Relaxed structures: Ag(111) on Ta-ended Ta2N(0001) (ε-Fe2N structure)

The metal film is strained to fit the substrate, and the learned potential PET-MAD placed it. DFT then relaxed the substrate's upper half and the film's two nearest planes, with the rest of the film rigid.

The substrate's slab alone (24 N and 48 Ta atoms), relaxed in r2SCAN+rVV10:
72
Lattice="10.5579 0 0 5.2789 9.1434 0 0 0 28.8299" pbc="T T F"
N 2.64 1.524 5.5
N 7.919 1.524 5.5
N 5.28 3.048 5.5
N 10.559 3.048 5.5
N 5.279 6.095 5.5
N 10.558 6.095 5.5
N 7.919 7.62 5.5
N 13.198 7.62 5.5
Ta 3.474 0 6.427
Ta 8.753 0 6.427
Ta 0.903 1.564 6.427
Ta 6.182 1.564 6.427
Ta 3.543 3.007 6.427
Ta 8.822 3.007 6.427
Ta 6.113 4.572 6.427
Ta 11.392 4.572 6.427
Ta 3.543 6.136 6.427
Ta 8.822 6.136 6.427
Ta 6.182 7.578 6.427
Ta 11.461 7.578 6.427
N 0 0 7.675
N 5.279 0 7.675
N 2.64 4.571 7.675
N 7.919 4.571 7.675
Ta 1.759 0 8.859
Ta 7.038 0 8.859
Ta 4.399 1.523 8.859
Ta 9.678 1.523 8.859
Ta 1.76 3.049 8.859
Ta 7.039 3.049 8.859
Ta 4.398 4.572 8.859
Ta 9.677 4.572 8.859
Ta 7.039 6.095 8.859
Ta 12.318 6.095 8.859
Ta 4.399 7.62 8.859
Ta 9.678 7.62 8.859
N 2.64 1.524 10.122
N 7.918 1.524 10.122
N 5.279 3.047 10.122
N 10.558 3.047 10.122
N 5.279 6.096 10.122
N 10.558 6.096 10.122
N 7.918 7.619 10.122
N 13.197 7.619 10.122
Ta 3.531 0 11.358
Ta 8.81 0 11.358
Ta 0.874 1.514 11.361
Ta 6.153 1.514 11.361
Ta 3.513 3.058 11.361
Ta 8.792 3.058 11.361
Ta 6.17 4.571 11.358
Ta 11.449 4.571 11.358
Ta 3.513 6.085 11.361
Ta 8.792 6.085 11.361
Ta 6.153 7.629 11.361
Ta 11.432 7.629 11.361
N 5.277 0 12.605
N 10.556 0 12.605
N 7.917 4.572 12.605
N 13.196 4.572 12.605
Ta 1.841 0 13.727
Ta 7.12 0 13.727
Ta 4.353 1.597 13.723
Ta 9.632 1.597 13.723
Ta 6.993 2.975 13.723
Ta 12.272 2.975 13.723
Ta 4.48 4.572 13.727
Ta 9.759 4.572 13.727
Ta 6.993 6.169 13.723
Ta 12.272 6.169 13.723
Ta 9.632 7.546 13.723
Ta 14.911 7.546 13.723

The strained film alone (52 Ag atoms), relaxed in r2SCAN+rVV10:
52
Lattice="10.5579 0 0 5.2789 9.1434 0 0 0 28.8299" pbc="T T F"
Ag 2.146 0.343 16.089
Ag 4.988 1.046 16.089
Ag 7.831 1.75 16.089
Ag 10.673 2.453 16.089
Ag 2.958 3.156 16.089
Ag 5.8 3.86 16.089
Ag 8.643 4.563 16.089
Ag 11.485 5.266 16.089
Ag 3.77 5.97 16.089
Ag 6.612 6.673 16.089
Ag 9.455 7.376 16.089
Ag 12.298 8.08 16.089
Ag 15.14 8.783 16.089
Ag 6.613 0.577 18.404
Ag 9.456 1.281 18.404
Ag 1.74 1.984 18.404
Ag 4.583 2.687 18.404
Ag 7.425 3.391 18.404
Ag 10.268 4.094 18.404
Ag 13.11 4.797 18.404
Ag 5.395 5.501 18.404
Ag 8.237 6.204 18.404
Ag 11.08 6.907 18.404
Ag 13.922 7.611 18.404
Ag 6.207 8.314 18.404
Ag 9.05 9.017 18.404
Ag 8.239 0.11 20.712
Ag 0.524 0.813 20.712
Ag 3.366 1.516 20.712
Ag 6.209 2.22 20.712
Ag 9.051 2.923 20.712
Ag 11.894 3.626 20.712
Ag 4.179 4.33 20.712
Ag 7.021 5.033 20.712
Ag 9.864 5.736 20.712
Ag 12.706 6.44 20.712
Ag 4.991 7.143 20.712
Ag 7.833 7.846 20.712
Ag 10.676 8.55 20.712
Ag 2.148 0.344 23.065
Ag 4.991 1.047 23.065
Ag 7.833 1.751 23.065
Ag 10.676 2.454 23.065
Ag 2.96 3.157 23.065
Ag 5.803 3.861 23.065
Ag 8.645 4.564 23.065
Ag 11.488 5.267 23.065
Ag 3.773 5.971 23.065
Ag 6.615 6.674 23.065
Ag 9.457 7.377 23.065
Ag 12.3 8.081 23.065
Ag 15.142 8.784 23.065
